Relaxed structures: Im-3m Nb(111) on P63/mmc SrIn2P2(0001)

3 cells of Nb(111) on 4 of SrIn2P2(0001), with [11-2] along [11-20]; the film is strained by +1.8% and +1.8% in the plane and −2.6% along its normal. The learned potential PET-MAD placed the film on the substrate, for up to three pairs of terminations. DFT then relaxed up to 6 Å on each side of the interface, with the rest of the substrate held and the rest of the film rigid, and the same atoms of each slab alone.

The interface (In24Nb39P24Sr12), relaxed in r2SCAN+rVV10:
99
Lattice="8.2152 0 0 -4.1076 7.1145 0 0 0 50.4" pbc="T T F"
In 2.053 1.188 6.857
In 6.161 1.188 6.857
In 0 4.745 6.857
In 4.107 4.745 6.857
P 0 2.374 8.069
P 4.108 2.374 8.069
P -2.054 5.932 8.069
P 2.054 5.932 8.069
Sr 0 0.002 9.996
Sr 4.108 0.002 9.996
Sr -2.054 3.559 9.996
Sr 2.054 3.559 9.996
P 2.054 1.186 11.979
P 6.161 1.186 11.979
P 0 4.743 11.979
P 4.108 4.743 11.979
In 0 2.372 13.113
In 4.108 2.372 13.113
In -2.054 5.929 13.113
In 2.054 5.929 13.113
In 0 2.372 15.892
In 4.108 2.372 15.892
In -2.054 5.929 15.892
In 2.054 5.929 15.892
P 2.054 1.186 17.027
P 6.161 1.186 17.027
P 0 4.743 17.027
P 4.108 4.743 17.027
Sr 0 0 18.973
Sr 4.108 0 18.973
Sr -2.054 3.557 18.973
Sr 2.054 3.557 18.973
P 0 2.372 20.919
P 4.108 2.372 20.919
P -2.054 5.929 20.919
P 2.054 5.929 20.919
In 2.054 1.186 22.053
In 6.161 1.186 22.053
In 0 4.743 22.053
In 4.108 4.743 22.053
In 2.054 1.186 24.832
In 6.161 1.186 24.832
In 0 4.743 24.832
In 4.108 4.743 24.832
P 0 2.372 25.967
P 4.108 2.372 25.967
P -2.054 5.929 25.967
P 2.054 5.929 25.967
Sr 0.033 0.053 27.846
Sr 6.172 3.513 27.842
Sr 2.001 3.585 27.837
Sr 4.102 0.013 28.113
P 4.113 4.769 29.521
P 6.369 0.866 30.098
P 2.197 1.571 30.071
P -0.407 4.732 30.084
In 1.995 5.282 30.943
In -2.572 6.331 30.943
In 4.679 2.683 30.955
In -0.037 2.386 31.457
Nb 6.559 0.278 32.832
Nb 2.587 1.936 32.786
Nb -1.01 4.846 32.841
Nb 5.42 2.478 33.714
Nb 1.468 4.68 33.708
Nb -2.847 7.013 33.721
Nb -0.029 2.357 34.48
Nb 4.093 4.747 34.501
Nb -0.013 7.093 34.5
Nb 6.808 0.004 35.495
Nb 2.689 2.32 35.465
Nb -1.363 4.706 35.494
Nb 5.437 2.343 36.469
Nb 1.356 4.71 36.456
Nb -2.77 7.078 36.461
Nb -0.033 7.074 37.326
Nb -0.025 2.335 37.372
Nb 4.071 4.698 37.351
Nb 2.707 2.334 38.258
Nb -1.4 4.706 38.258
Nb 2.707 7.077 38.258
Nb 5.443 2.334 39.189
Nb 1.336 4.706 39.189
Nb -2.772 7.078 39.189
Nb -0.035 2.335 40.118
Nb 4.072 4.706 40.118
Nb -0.035 7.078 40.118
Nb 2.705 2.336 41.011
Nb -1.403 4.708 41.011
Nb 2.705 7.079 41.011
Nb 5.445 2.338 42.055
Nb 1.337 4.709 42.055
Nb -2.77 7.081 42.055
Nb -0.034 2.336 42.833
Nb 4.074 4.708 42.833
Nb -0.034 7.079 42.833
Nb 2.703 2.34 43.51
Nb -1.405 4.711 43.51
Nb 2.703 7.083 43.51

The strained slab of Im-3m Nb(111) alone (Nb39), relaxed in r2SCAN+rVV10:
39
Lattice="8.2152 0 0 -4.1076 7.1145 0 0 0 24" pbc="T T F"
Nb 6.832 0.009 6.783
Nb 2.724 2.38 6.783
Nb -1.383 4.752 6.783
Nb 1.358 0.012 7.471
Nb 5.465 2.383 7.471
Nb 1.358 4.755 7.471
Nb 4.096 0.01 8.23
Nb -0.012 2.382 8.23
Nb 4.096 4.753 8.23
Nb 2.72 2.371 9.274
Nb -1.387 4.742 9.274
Nb 2.72 7.114 9.274
Nb 1.351 0 10.185
Nb 5.459 2.371 10.185
Nb 1.351 4.743 10.185
Nb 4.092 0.003 11.088
Nb -0.015 2.375 11.088
Nb 4.092 4.746 11.088
Nb 6.84 0.019 11.999
Nb 2.733 2.391 11.999
Nb -1.375 4.762 11.999
Nb 1.361 0.02 12.93
Nb 5.469 2.391 12.93
Nb 1.361 4.763 12.93
Nb 4.098 0.02 13.86
Nb -0.01 2.392 13.86
Nb 4.098 4.763 13.86
Nb 6.838 0.021 14.752
Nb 2.73 2.393 14.752
Nb -1.377 4.764 14.752
Nb 1.363 0.023 15.796
Nb 5.471 2.394 15.796
Nb 1.363 4.766 15.796
Nb 4.099 0.021 16.574
Nb -0.008 2.393 16.574
Nb 4.099 4.764 16.574
Nb 6.836 0.025 17.251
Nb 2.728 2.396 17.251
Nb -1.38 4.768 17.251
